Relaxed crystal structures

LuFe2B2 (I4/mmm), relaxed in r2SCAN:
{"group": "I4/mmm", "cell": {"a": 3.436, "c": 9.322}, "sites": [["Lu", "2a", 0, 0, 0], ["Fe", "4d", 0, 0.5, 0.25], ["B", "4e", 0, 0, 0.394]]}

LuFe2B2 (I4/mmm), no spin, relaxed in r2SCAN:
{"group": "I4/mmm", "cell": {"a": 3.544, "c": 9.098}, "sites": [["Lu", "2a", 0, 0, 0], ["Fe", "4d", 0, 0.5, 0.25], ["B", "4e", 0, 0, 0.3482]]}

LuMn2B6 (Immm), relaxed in r2SCAN:
{"group": "Immm", "cell": {"a": 3.072, "b": 6.35, "c": 8.225}, "sites": [["Lu", "2a", 0, 0, 0], ["Mn", "4j", 0.5, 0, 0.345], ["B", "4h", 0, 0.1452, 0.5], ["B", "8l", 0, 0.2375, 0.3041]]}

LuFe2B6 (Immm), relaxed in r2SCAN:
{"group": "Immm", "cell": {"a": 3.06, "b": 6.223, "c": 8.219}, "sites": [["Lu", "2a", 0, 0, 0], ["Fe", "4j", 0.5, 0, 0.3437], ["B", "4h", 0, 0.147, 0.5], ["B", "8l", 0, 0.2406, 0.3059]]}

LuCuB4 (Cmmm), relaxed in r2SCAN:
{"group": "Cmmm", "cell": {"a": 7.204, "b": 9.254, "c": 3.444}, "sites": [["Lu", "4i", 0, 0.3014, 0], ["Cu", "4g", 0.1785, 0, 0], ["B", "4h", 0.3776, 0, 0.5], ["B", "8q", 0.2229, 0.1586, 0.5], ["B", "4j", 0, 0.0931, 0.5]]}
